Relaxed structures from a DFT study of these cases:
- the reaction N-H* + MoF6 → N-MoF5* + HF on AlN(0001), with NH2 on three in four of the top Al atoms and NH3 on the rest
- MoF6 adsorbed on AlN(0001), with NH2 on three in four of the top Al atoms and NH3 on the rest

They can include metastable forms and reference structures, such as a clean host or a free molecule. Learned potentials proposed many of the starting structures, and made any amorphous part.

A slab (Al48F6H36MoN60), relaxed in r2SCAN+rVV10 with the first 57 atoms held:
151
Lattice="10.7517 0 0 -5.3759 9.3113 0 0 0 30" pbc="T T F"
H 1.787 0.009 6
H -0.886 1.552 6
H 1.786 3.095 6
H 7.163 3.113 6
H 4.49 4.656 6
H 1.787 6.216 6
H 7.163 6.199 6
H -0.885 7.759 6
H 1.787 9.303 6
N 7.169 0.002 7.022
N 4.48 1.552 7.023
N 9.854 1.552 7.022
N 1.793 3.106 7.022
N 7.169 3.103 7.022
N -0.896 4.656 7.023
N 4.478 4.656 7.022
N -3.583 6.209 7.023
N 1.793 6.206 7.022
N -0.897 7.76 7.023
N 4.48 7.759 7.023
N -3.583 9.31 7.023
Al 3.621 0.063 7.587
Al 0.896 1.552 7.617
Al 6.199 1.552 7.587
Al 3.62 3.04 7.587
Al -1.755 3.167 7.587
Al 0.823 4.656 7.587
Al 6.272 4.656 7.617
Al -1.755 6.144 7.587
Al 3.62 6.271 7.587
Al 0.896 7.76 7.617
Al 6.199 7.759 7.587
Al 3.621 9.248 7.587
N 3.584 0 9.482
N 8.96 0 9.482
N 0.896 1.552 9.482
N 6.272 1.552 9.482
N -1.792 3.104 9.482
N 3.584 3.104 9.482
N 0.896 4.656 9.482
N 6.272 4.656 9.482
N -1.792 6.208 9.482
N 3.584 6.208 9.482
N -4.48 7.759 9.482
N 0.896 7.759 9.482
Al 1.792 0 10.07
Al 7.168 0 10.07
Al -0.896 1.552 10.07
Al 4.48 1.552 10.07
Al 1.792 3.104 10.07
Al 7.168 3.104 10.07
Al -0.896 4.656 10.07
Al 4.48 4.656 10.07
Al -3.584 6.208 10.07
Al 1.792 6.208 10.07
Al -0.896 7.759 10.07
Al 4.48 7.759 10.07
N 1.791 0.007 11.946
N 7.163 6.203 11.946
N -0.89 7.757 11.945
N 7.164 -0.001 11.952
N -0.893 1.549 11.952
N 4.481 1.554 11.958
N 1.787 3.103 11.951
N 7.169 3.108 11.952
N -0.895 4.654 11.957
N 4.483 4.652 11.951
N 1.794 6.213 11.951
N 4.478 7.759 11.957
Al 8.955 0.003 12.568
Al 0.895 1.554 12.581
Al 6.277 1.555 12.568
Al 3.576 3.107 12.567
Al 8.96 3.098 12.568
Al 0.902 4.661 12.566
Al 6.271 4.654 12.581
Al -1.797 6.212 12.553
Al 3.586 6.2 12.566
Al -4.474 7.762 12.554
Al 0.898 7.76 12.58
Al -1.793 9.305 12.554
N 0.9 4.674 14.45
N -1.802 6.212 14.428
N 3.599 6.194 14.45
N -4.47 7.766 14.429
N -1.791 9.3 14.429
N 0.895 1.553 14.459
N 6.274 1.562 14.454
N -1.784 3.097 14.454
N 3.565 3.098 14.451
N 6.272 4.654 14.459
N 0.897 7.761 14.457
N 3.574 9.307 14.454
Al 4.473 1.545 14.976
Al -0.898 4.665 14.975
Al 4.489 7.756 14.978
Al 1.799 0.004 15.062
Al 7.156 0.003 15.087
Al 9.859 1.54 15.088
Al 1.768 3.11 15.084
Al 7.177 3.112 15.087
Al 4.487 4.632 15.083
Al 1.809 6.226 15.079
Al 7.162 6.211 15.062
Al -0.895 7.752 15.061
N 1.874 0.099 16.922
N 7.031 0.054 16.932
N 9.879 1.402 16.933
N 4.413 1.458 16.909
N 1.584 3.171 16.922
N 7.285 3.195 16.932
N 4.531 4.442 16.919
N -0.942 4.759 16.908
N 7.046 6.228 16.921
N 1.954 6.354 16.914
N -0.849 7.639 16.921
N 4.597 7.748 16.91
H 5.188 0.866 17.226
H 3.505 1.015 17.176
H -1.84 4.38 17.226
H -0.873 5.766 17.177
H 5.436 7.188 17.178
H 4.717 8.717 17.225
H 1.049 0.592 17.257
H 4.508 2.396 17.303
H -0.173 4.208 17.299
H 7.029 5.267 17.257
H 3.741 7.357 17.31
H -0.004 8.097 17.257
H 7.139 0.921 17.438
H 9.067 1.075 17.435
H 7.975 2.662 17.439
H 1.757 4.056 17.378
H 3.684 4.143 17.383
H 2.643 5.765 17.361
H -2.923 6.647 17.409
H -1.599 8.109 17.413
H -3.526 8.524 17.412
H -0.355 2.079 17.478
H 1.914 2.431 17.526
H 6.44 3.311 17.477
H 5.011 5.096 17.523
H 1.151 6.422 17.524
H 1.983 8.579 17.479
F 1.229 4.984 19.644
F 3.646 5.929 19.571
F 3.25 3.369 19.664
Mo 2.727 4.799 20.716
F 4.237 4.606 21.739
F 2.196 6.25 21.703
F 1.808 3.659 21.819

A slab (Al48F6H36MoN60), relaxed in r2SCAN+rVV10 with the first 57 atoms held:
151
Lattice="10.7517 0 0 -5.3759 9.3113 0 0 0 30" pbc="T T F"
H 1.787 0.009 6
H -0.886 1.552 6
H 1.786 3.095 6
H 7.163 3.113 6
H 4.49 4.656 6
H 1.787 6.216 6
H 7.163 6.199 6
H -0.885 7.759 6
H 1.787 9.303 6
N 7.169 0.002 7.022
N 4.48 1.552 7.023
N 9.854 1.552 7.022
N 1.793 3.106 7.022
N 7.169 3.103 7.022
N -0.896 4.656 7.023
N 4.478 4.656 7.022
N -3.583 6.209 7.023
N 1.793 6.206 7.022
N -0.897 7.76 7.023
N 4.48 7.759 7.023
N -3.583 9.31 7.023
Al 3.621 0.063 7.587
Al 0.896 1.552 7.617
Al 6.199 1.552 7.587
Al 3.62 3.04 7.587
Al -1.755 3.167 7.587
Al 0.823 4.656 7.587
Al 6.272 4.656 7.617
Al -1.755 6.144 7.587
Al 3.62 6.271 7.587
Al 0.896 7.76 7.617
Al 6.199 7.759 7.587
Al 3.621 9.248 7.587
N 3.584 0 9.482
N 8.96 0 9.482
N 0.896 1.552 9.482
N 6.272 1.552 9.482
N -1.792 3.104 9.482
N 3.584 3.104 9.482
N 0.896 4.656 9.482
N 6.272 4.656 9.482
N -1.792 6.208 9.482
N 3.584 6.208 9.482
N -4.48 7.759 9.482
N 0.896 7.759 9.482
Al 1.792 0 10.07
Al 7.168 0 10.07
Al -0.896 1.552 10.07
Al 4.48 1.552 10.07
Al 1.792 3.104 10.07
Al 7.168 3.104 10.07
Al -0.896 4.656 10.07
Al 4.48 4.656 10.07
Al -3.584 6.208 10.07
Al 1.792 6.208 10.07
Al -0.896 7.759 10.07
Al 4.48 7.759 10.07
N 1.791 0.008 11.945
N 7.163 6.202 11.945
N -0.889 7.757 11.946
N -0.893 1.55 11.951
N 4.481 1.554 11.957
N 1.786 3.104 11.951
N 7.169 3.108 11.952
N -0.895 4.655 11.959
N 4.484 4.651 11.951
N 1.793 6.212 11.95
N 4.478 7.759 11.958
N 1.787 9.31 11.951
Al 8.954 0.005 12.564
Al 0.895 1.554 12.582
Al 6.277 1.556 12.567
Al 3.575 3.106 12.568
Al 8.96 3.098 12.569
Al 0.902 4.662 12.569
Al 6.271 4.654 12.583
Al -1.797 6.212 12.555
Al 3.585 6.198 12.565
Al -4.472 7.762 12.551
Al 0.898 7.758 12.582
Al -1.792 9.305 12.553
N -1.804 6.213 14.43
N 3.597 6.192 14.448
N -4.467 7.767 14.424
N -1.789 9.299 14.426
N 3.573 9.31 14.447
N 0.892 1.554 14.461
N 6.274 1.563 14.452
N -1.783 3.097 14.455
N 3.564 3.098 14.452
N 0.901 4.675 14.454
N 6.271 4.655 14.461
N 0.899 7.757 14.461
Al 4.474 1.544 14.972
Al -0.899 4.666 14.976
Al 4.49 7.758 14.957
Al 1.8 0.005 15.06
Al 7.156 0.003 15.085
Al 9.856 1.538 15.09
Al 1.767 3.11 15.088
Al 7.177 3.113 15.091
Al 4.485 4.632 15.086
Al 1.812 6.224 15.089
Al 7.16 6.214 15.064
Al -0.896 7.752 15.064
N 1.876 0.115 16.914
N 7.027 0.063 16.927
N 9.87 1.405 16.938
N 4.418 1.468 16.904
N 1.576 3.174 16.928
N 7.292 3.208 16.934
N 4.519 4.44 16.924
N -0.944 4.76 16.907
N 7.032 6.221 16.924
N 1.946 6.348 16.932
N -0.845 7.643 16.923
N 4.588 7.75 16.875
H 5.198 0.885 17.226
H 3.51 1.026 17.171
H -1.844 4.379 17.222
H -0.871 5.766 17.175
H 5.412 7.175 17.154
H 4.723 8.71 17.205
H 1.048 0.601 17.251
H 4.51 2.417 17.276
H -0.174 4.203 17.286
H 7.033 5.258 17.257
H 3.72 7.374 17.262
H -0.017 8.137 17.25
H 7.163 0.937 17.413
H 7.98 2.656 17.425
H 1.765 4.058 17.381
H 3.659 4.169 17.38
H 2.622 5.786 17.429
H -2.98 6.671 17.449
H -1.61 8.093 17.412
H -3.511 8.556 17.431
H 9.086 1.044 17.461
H -0.361 2.077 17.485
H 1.895 2.424 17.525
H 6.447 3.3 17.483
H 5.009 5.086 17.528
H 1.139 6.496 17.522
H 1.98 8.606 17.495
F 5.861 8.355 19.547
F 3.289 8.645 19.51
F 4.306 6.263 19.55
Mo 4.482 7.762 20.623
F 5.679 6.874 21.69
F 3.079 7.176 21.654
F 4.643 9.266 21.66

A slab (Al48F6H36MoN60), relaxed in r2SCAN+rVV10 with the first 57 atoms held:
151
Lattice="10.7517 0 0 -5.3759 9.3113 0 0 0 30" pbc="T T F"
H 1.787 0.009 6
H -0.886 1.552 6
H 1.786 3.095 6
H 7.163 3.113 6
H 4.49 4.656 6
H 1.787 6.216 6
H 7.163 6.199 6
H -0.885 7.759 6
H 1.787 9.303 6
N 7.169 0.002 7.022
N 4.48 1.552 7.023
N 9.854 1.552 7.022
N 1.793 3.106 7.022
N 7.169 3.103 7.022
N -0.896 4.656 7.023
N 4.478 4.656 7.022
N -3.583 6.209 7.023
N 1.793 6.206 7.022
N -0.897 7.76 7.023
N 4.48 7.759 7.023
N -3.583 9.31 7.023
Al 3.621 0.063 7.587
Al 0.896 1.552 7.617
Al 6.199 1.552 7.587
Al 3.62 3.04 7.587
Al -1.755 3.167 7.587
Al 0.823 4.656 7.587
Al 6.272 4.656 7.617
Al -1.755 6.144 7.587
Al 3.62 6.271 7.587
Al 0.896 7.76 7.617
Al 6.199 7.759 7.587
Al 3.621 9.248 7.587
N 3.584 0 9.482
N 8.96 0 9.482
N 0.896 1.552 9.482
N 6.272 1.552 9.482
N -1.792 3.104 9.482
N 3.584 3.104 9.482
N 0.896 4.656 9.482
N 6.272 4.656 9.482
N -1.792 6.208 9.482
N 3.584 6.208 9.482
N -4.48 7.759 9.482
N 0.896 7.759 9.482
Al 1.792 0 10.07
Al 7.168 0 10.07
Al -0.896 1.552 10.07
Al 4.48 1.552 10.07
Al 1.792 3.104 10.07
Al 7.168 3.104 10.07
Al -0.896 4.656 10.07
Al 4.48 4.656 10.07
Al -3.584 6.208 10.07
Al 1.792 6.208 10.07
Al -0.896 7.759 10.07
Al 4.48 7.759 10.07
N 1.791 0.006 11.945
N 7.163 6.202 11.946
N -0.889 7.757 11.946
N -0.894 1.549 11.952
N 4.481 1.554 11.957
N 1.787 3.104 11.95
N 7.168 3.108 11.952
N -0.895 4.655 11.957
N 4.483 4.652 11.951
N 1.794 6.213 11.952
N 4.478 7.758 11.957
N 1.788 9.31 11.952
Al 8.953 0.002 12.566
Al 0.896 1.554 12.576
Al 6.278 1.556 12.568
Al 3.577 3.107 12.565
Al 8.96 3.099 12.566
Al 0.902 4.663 12.566
Al 6.271 4.654 12.583
Al -1.797 6.211 12.555
Al 3.585 6.199 12.569
Al -4.474 7.761 12.552
Al 0.898 7.759 12.584
Al -1.791 9.304 12.552
N 3.566 3.098 14.449
N -1.804 6.212 14.43
N -4.471 7.766 14.427
N -1.79 9.299 14.426
N 0.896 1.555 14.452
N 6.274 1.563 14.453
N -1.783 3.098 14.451
N 0.9 4.676 14.451
N 6.27 4.654 14.462
N 3.597 6.194 14.455
N 0.897 7.76 14.464
N 3.573 9.307 14.451
Al 4.474 1.544 14.973
Al -0.898 4.665 14.978
Al 4.489 7.759 14.976
Al 1.799 0.005 15.05
Al 7.156 0.005 15.092
Al 9.859 1.539 15.074
Al 1.769 3.111 15.075
Al 7.178 3.113 15.092
Al 4.486 4.631 15.088
Al 1.809 6.225 15.089
Al 7.159 6.212 15.064
Al -0.898 7.751 15.065
N 1.847 0.098 16.909
N 7.021 0.057 16.935
N 9.873 1.418 16.919
N 4.422 1.461 16.906
N 1.599 3.167 16.913
N 7.296 3.21 16.934
N 4.523 4.436 16.928
N -0.95 4.76 16.91
N 7.029 6.228 16.922
N 1.945 6.356 16.931
N -0.86 7.642 16.924
N 4.583 7.739 16.908
H 1.03 0.611 17.236
H 5.209 0.878 17.217
H 3.524 1.021 17.192
H -1.852 4.377 17.22
H 7.043 5.263 17.248
H -0.884 5.767 17.176
H 5.413 7.163 17.173
H 4.517 2.407 17.285
H -0.19 4.213 17.317
H 3.712 7.35 17.279
H -0.035 8.14 17.254
H 4.715 8.692 17.257
H 7.177 0.918 17.437
H 9.083 1.051 17.428
H 7.976 2.652 17.429
H 1.743 4.051 17.382
H 3.668 4.158 17.389
H 2.597 5.747 17.404
H -2.957 6.666 17.42
H -1.628 8.093 17.408
H -3.571 8.532 17.414
H -0.394 2.114 17.469
H 1.931 2.425 17.513
H 6.449 3.304 17.479
H 5.026 5.078 17.525
H 1.13 6.483 17.515
H 1.965 8.575 17.476
F 0.18 0.205 19.569
F 2.338 1.658 19.609
F 0.012 2.784 19.62
Mo 0.844 1.519 20.688
F 1.692 0.242 21.694
F -0.669 1.408 21.719
F 1.494 2.847 21.778

A slab (Al48F6H36MoN60), relaxed in r2SCAN+rVV10 with the first 57 atoms held:
151
Lattice="10.7517 0 0 -5.3759 9.3113 0 0 0 30" pbc="T T F"
H 1.787 0.009 6
H -0.886 1.552 6
H 1.786 3.095 6
H 7.163 3.113 6
H 4.49 4.656 6
H 1.787 6.216 6
H 7.163 6.199 6
H -0.885 7.759 6
H 1.787 9.303 6
N 7.169 0.002 7.022
N 4.48 1.552 7.023
N 9.854 1.552 7.022
N 1.793 3.106 7.022
N 7.169 3.103 7.022
N -0.896 4.656 7.023
N 4.478 4.656 7.022
N -3.583 6.209 7.023
N 1.793 6.206 7.022
N -0.897 7.76 7.023
N 4.48 7.759 7.023
N -3.583 9.31 7.023
Al 3.621 0.063 7.587
Al 0.896 1.552 7.617
Al 6.199 1.552 7.587
Al 3.62 3.04 7.587
Al -1.755 3.167 7.587
Al 0.823 4.656 7.587
Al 6.272 4.656 7.617
Al -1.755 6.144 7.587
Al 3.62 6.271 7.587
Al 0.896 7.76 7.617
Al 6.199 7.759 7.587
Al 3.621 9.248 7.587
N 3.584 0 9.482
N 8.96 0 9.482
N 0.896 1.552 9.482
N 6.272 1.552 9.482
N -1.792 3.104 9.482
N 3.584 3.104 9.482
N 0.896 4.656 9.482
N 6.272 4.656 9.482
N -1.792 6.208 9.482
N 3.584 6.208 9.482
N -4.48 7.759 9.482
N 0.896 7.759 9.482
Al 1.792 0 10.07
Al 7.168 0 10.07
Al -0.896 1.552 10.07
Al 4.48 1.552 10.07
Al 1.792 3.104 10.07
Al 7.168 3.104 10.07
Al -0.896 4.656 10.07
Al 4.48 4.656 10.07
Al -3.584 6.208 10.07
Al 1.792 6.208 10.07
Al -0.896 7.759 10.07
Al 4.48 7.759 10.07
N 1.787 3.099 11.946
N 4.486 4.654 11.945
N 1.79 6.214 11.946
N 1.793 0.005 11.951
N 7.163 -0.001 11.952
N -0.892 1.548 11.952
N 4.481 1.551 11.958
N 7.171 3.107 11.95
N -0.897 4.654 11.957
N 7.164 6.206 11.952
N -0.892 7.757 11.952
N 4.479 7.762 11.957
Al 8.952 0.003 12.569
Al 0.895 1.551 12.584
Al 6.279 1.557 12.568
Al 3.578 3.108 12.553
Al 8.962 3.096 12.569
Al 0.902 4.658 12.555
Al 6.273 4.653 12.576
Al -1.795 6.21 12.564
Al 3.583 6.201 12.553
Al -4.476 7.765 12.563
Al 0.895 7.762 12.583
Al -1.792 9.305 12.568
N 3.573 3.11 14.428
N 0.906 4.664 14.431
N -1.8 6.203 14.448
N 3.587 6.196 14.429
N -4.479 7.773 14.446
N 0.896 1.55 14.463
N 6.277 1.571 14.452
N -1.778 3.09 14.455
N 6.273 4.652 14.453
N 0.895 7.762 14.462
N -1.784 9.303 14.453
N 3.566 9.306 14.454
Al 4.476 1.561 14.972
Al -0.887 4.654 14.979
Al 4.475 7.752 14.976
Al 1.803 0.007 15.091
Al 7.144 0.007 15.088
Al 9.862 1.529 15.088
Al 1.786 3.109 15.064
Al 7.185 3.121 15.086
Al 4.481 4.648 15.061
Al 1.801 6.213 15.064
Al 7.154 6.211 15.059
Al -0.894 7.746 15.091
N 1.896 0.092 16.936
N 6.959 0.075 16.928
N 9.905 1.346 16.929
N 4.433 1.645 16.904
N 1.672 3.129 16.924
N 7.318 3.251 16.925
N 4.536 4.544 16.919
N -0.779 4.663 16.91
N 1.878 6.321 16.922
N 7.041 6.263 16.9
N -0.866 7.6 16.933
N 4.41 7.681 16.908
H 3.54 1.254 17.223
H 4.502 2.647 17.179
H 0.059 4.103 17.18
H -0.661 5.637 17.218
H 1.036 6.791 17.249
H 3.496 7.245 17.169
H 5.211 1.091 17.274
H 1.681 2.167 17.258
H -1.634 4.282 17.318
H 5.378 5.004 17.259
H 5.173 7.096 17.258
H 4.503 8.63 17.28
H 7.154 0.954 17.386
H 9.048 1.087 17.397
H 8.005 2.69 17.408
H 2.45 3.563 17.406
H 3.789 5.01 17.42
H 1.88 5.442 17.424
H -3.617 7.13 17.408
H -1.69 7.314 17.441
H 1.048 0.252 17.465
H -0.34 2 17.511
H 6.519 3.383 17.53
H 7.364 5.48 17.451
H -0.358 8.296 17.463
H 1.883 8.628 17.525
H -2.822 8.869 17.483
F -2.637 5.099 19.595
F 5.731 6.12 19.586
F -2.956 7.672 19.598
Mo -3.546 6.288 20.688
F 6.624 4.889 21.72
F -2.058 6.472 21.747
F 6.309 7.502 21.728

A slab (Al48F6H36MoN60), relaxed in r2SCAN+rVV10 with the first 57 atoms held:
151
Lattice="10.7517 0 0 -5.3759 9.3113 0 0 0 30" pbc="T T F"
H 1.787 0.009 6
H -0.886 1.552 6
H 1.786 3.095 6
H 7.163 3.113 6
H 4.49 4.656 6
H 1.787 6.216 6
H 7.163 6.199 6
H -0.885 7.759 6
H 1.787 9.303 6
N 7.169 0.002 7.022
N 4.48 1.552 7.023
N 9.854 1.552 7.022
N 1.793 3.106 7.022
N 7.169 3.103 7.022
N -0.896 4.656 7.023
N 4.478 4.656 7.022
N -3.583 6.209 7.023
N 1.793 6.206 7.022
N -0.897 7.76 7.023
N 4.48 7.759 7.023
N -3.583 9.31 7.023
Al 3.621 0.063 7.587
Al 0.896 1.552 7.617
Al 6.199 1.552 7.587
Al 3.62 3.04 7.587
Al -1.755 3.167 7.587
Al 0.823 4.656 7.587
Al 6.272 4.656 7.617
Al -1.755 6.144 7.587
Al 3.62 6.271 7.587
Al 0.896 7.76 7.617
Al 6.199 7.759 7.587
Al 3.621 9.248 7.587
N 3.584 0 9.482
N 8.96 0 9.482
N 0.896 1.552 9.482
N 6.272 1.552 9.482
N -1.792 3.104 9.482
N 3.584 3.104 9.482
N 0.896 4.656 9.482
N 6.272 4.656 9.482
N -1.792 6.208 9.482
N 3.584 6.208 9.482
N -4.48 7.759 9.482
N 0.896 7.759 9.482
Al 1.792 0 10.07
Al 7.168 0 10.07
Al -0.896 1.552 10.07
Al 4.48 1.552 10.07
Al 1.792 3.104 10.07
Al 7.168 3.104 10.07
Al -0.896 4.656 10.07
Al 4.48 4.656 10.07
Al -3.584 6.208 10.07
Al 1.792 6.208 10.07
Al -0.896 7.759 10.07
Al 4.48 7.759 10.07
N -0.891 1.549 11.949
N 1.786 3.102 11.947
N 7.167 3.108 11.947
N 4.483 4.652 11.948
N 7.165 6.204 11.949
N -0.89 7.758 11.948
N 1.796 0.007 11.95
N 4.477 1.55 11.962
N -0.897 4.658 11.96
N 1.793 6.215 11.95
N 4.48 7.76 11.954
N 1.787 9.307 11.953
Al 8.956 0.003 12.564
Al 0.896 1.553 12.583
Al 6.277 1.556 12.562
Al 3.574 3.109 12.564
Al 8.958 3.094 12.561
Al 0.904 4.661 12.56
Al 6.27 4.653 12.579
Al -1.796 6.217 12.56
Al 3.587 6.201 12.562
Al -4.474 7.764 12.554
Al 0.893 7.758 12.586
Al -1.79 9.3 12.57
N 6.274 1.565 14.441
N 3.562 3.104 14.443
N 8.965 3.093 14.44
N 0.902 4.674 14.439
N -1.797 6.221 14.447
N 3.598 6.199 14.442
N -4.471 7.771 14.426
N 3.574 9.309 14.445
N 0.897 1.553 14.46
N 6.269 4.652 14.455
N 0.887 7.756 14.472
N -1.779 9.287 14.463
Al -0.897 4.657 14.949
Al 4.478 1.556 14.968
Al 4.488 7.761 14.975
Al 1.795 0.004 15.075
Al 7.158 0.009 15.073
Al 9.858 1.541 15.089
Al 1.767 3.112 15.085
Al 7.177 3.112 15.085
Al 4.482 4.641 15.08
Al 1.813 6.219 15.077
Al 7.151 6.213 15.059
Al -0.889 7.736 15.103
N 1.863 0.137 16.924
N 7.003 0.075 16.904
N 9.866 1.398 16.93
N 4.41 1.616 16.889
N 1.562 3.201 16.918
N 7.28 3.214 16.928
N 4.514 4.484 16.923
N -0.98 4.703 16.863
N 7.004 6.222 16.895
N 1.919 6.368 16.901
N 4.575 7.761 16.904
H -1.887 4.297 17.144
N -0.853 7.831 17.079
H 1.03 0.637 17.231
H 3.509 1.212 17.2
H 4.496 2.607 17.169
H -0.214 4.141 17.247
H -0.923 5.649 17.236
H 5.398 7.178 17.17
H -0.009 8.424 17.165
H 4.707 8.728 17.224
H 5.168 1.084 17.31
H 7.095 5.275 17.254
H 3.701 7.382 17.277
H -1.623 8.476 17.254
H 7.093 0.95 17.397
H 9.038 1.079 17.411
H 7.919 2.626 17.441
H 1.717 4.097 17.361
H 3.649 4.3 17.411
H 2.561 5.804 17.437
H -3.096 6.767 17.441
H -0.394 2.081 17.489
H 1.864 2.467 17.543
H 6.437 3.367 17.467
H 5.075 5.123 17.473
H 1.129 6.578 17.491
H -3.507 8.618 17.502
H 1.971 8.63 17.478
F 4.23 0.082 19.243
F -0.357 5.931 19.199
F -2.564 7.462 19.245
F 0.982 7.887 19.275
Mo -0.791 7.646 19.77
F -1.446 6.65 21.177
F -0.179 8.57 21.242

A slab (Al48F6H36MoN60), relaxed in r2SCAN+rVV10 with the first 57 atoms held:
151
Lattice="10.7517 0 0 -5.3759 9.3113 0 0 0 30" pbc="T T F"
H 1.787 0.009 6
H -0.886 1.552 6
H 1.786 3.095 6
H 7.163 3.113 6
H 4.49 4.656 6
H 1.787 6.216 6
H 7.163 6.199 6
H -0.885 7.759 6
H 1.787 9.303 6
N 7.169 0.002 7.022
N 4.48 1.552 7.023
N 9.854 1.552 7.022
N 1.793 3.106 7.022
N 7.169 3.103 7.022
N -0.896 4.656 7.023
N 4.478 4.656 7.022
N -3.583 6.209 7.023
N 1.793 6.206 7.022
N -0.897 7.76 7.023
N 4.48 7.759 7.023
N -3.583 9.31 7.023
Al 3.621 0.063 7.587
Al 0.896 1.552 7.617
Al 6.199 1.552 7.587
Al 3.62 3.04 7.587
Al -1.755 3.167 7.587
Al 0.823 4.656 7.587
Al 6.272 4.656 7.617
Al -1.755 6.144 7.587
Al 3.62 6.271 7.587
Al 0.896 7.76 7.617
Al 6.199 7.759 7.587
Al 3.621 9.248 7.587
N 3.584 0 9.482
N 8.96 0 9.482
N 0.896 1.552 9.482
N 6.272 1.552 9.482
N -1.792 3.104 9.482
N 3.584 3.104 9.482
N 0.896 4.656 9.482
N 6.272 4.656 9.482
N -1.792 6.208 9.482
N 3.584 6.208 9.482
N -4.48 7.759 9.482
N 0.896 7.759 9.482
Al 1.792 0 10.07
Al 7.168 0 10.07
Al -0.896 1.552 10.07
Al 4.48 1.552 10.07
Al 1.792 3.104 10.07
Al 7.168 3.104 10.07
Al -0.896 4.656 10.07
Al 4.48 4.656 10.07
Al -3.584 6.208 10.07
Al 1.792 6.208 10.07
Al -0.896 7.759 10.07
Al 4.48 7.759 10.07
N 1.791 0.008 11.945
N 7.163 6.202 11.945
N -0.889 7.758 11.946
N -0.893 1.55 11.952
N 4.481 1.554 11.957
N 1.787 3.104 11.951
N 7.169 3.108 11.952
N -0.895 4.655 11.958
N 4.483 4.651 11.951
N 1.793 6.212 11.951
N 4.478 7.758 11.958
N 1.788 9.309 11.952
Al 8.954 0.003 12.562
Al 0.895 1.555 12.579
Al 6.278 1.556 12.567
Al 3.576 3.107 12.568
Al 8.96 3.099 12.568
Al 0.902 4.662 12.569
Al 6.27 4.654 12.583
Al -1.797 6.212 12.554
Al 3.584 6.197 12.567
Al -4.472 7.762 12.551
Al 0.898 7.758 12.583
Al -1.793 9.305 12.553
N -1.802 6.214 14.429
N -4.467 7.768 14.424
N -1.793 9.301 14.428
N 3.575 9.308 14.448
N 0.892 1.555 14.457
N 6.275 1.563 14.451
N -1.784 3.098 14.455
N 3.564 3.097 14.452
N 0.9 4.676 14.454
N 6.271 4.655 14.461
N 3.596 6.191 14.451
N 0.898 7.759 14.463
Al 4.475 1.544 14.971
Al -0.899 4.668 14.978
Al 4.491 7.755 14.962
Al 1.796 0.006 15.059
Al 7.157 0.004 15.079
Al 9.855 1.538 15.076
Al 1.768 3.11 15.084
Al 7.175 3.114 15.096
Al 4.486 4.631 15.091
Al 1.811 6.223 15.096
Al 7.161 6.213 15.061
Al -0.897 7.754 15.064
N 1.856 0.122 16.915
N 7.057 0.063 16.925
N 9.856 1.441 16.929
N 4.426 1.473 16.905
N 1.575 3.185 16.925
N 7.302 3.212 16.936
N 4.522 4.43 16.927
N -0.957 4.766 16.908
N 7.026 6.226 16.916
N 1.936 6.351 16.934
N -0.852 7.655 16.922
N 4.605 7.724 16.88
H 5.431 7.129 17.136
H 5.207 0.897 17.234
H 3.524 1.031 17.181
H -1.858 4.377 17.216
H -0.893 5.772 17.177
H 4.771 8.66 17.248
H 1.076 0.674 17.264
H 4.518 2.429 17.265
H 1.739 4.091 17.345
H -0.188 4.222 17.305
H 7.049 5.266 17.256
H 3.742 7.354 17.282
H -0.025 8.141 17.261
H 7.187 0.923 17.436
H 7.978 2.632 17.413
H 3.652 4.188 17.382
H -3.003 6.699 17.444
H -1.619 8.099 17.413
H 9.166 0.965 17.492
H -0.373 2.113 17.477
H 1.937 2.471 17.542
H 6.46 3.304 17.489
H 5.019 5.073 17.529
H 2.613 5.808 17.451
H 1.129 6.511 17.522
H -3.562 8.581 17.459
H 1.984 8.587 17.484
F 3.378 8.931 19.433
F 4.091 6.422 19.533
F 5.888 8.309 19.582
Mo 4.4 7.902 20.617
F 10.097 0.088 21.628
F 2.878 7.476 21.554
F 5.429 6.893 21.759
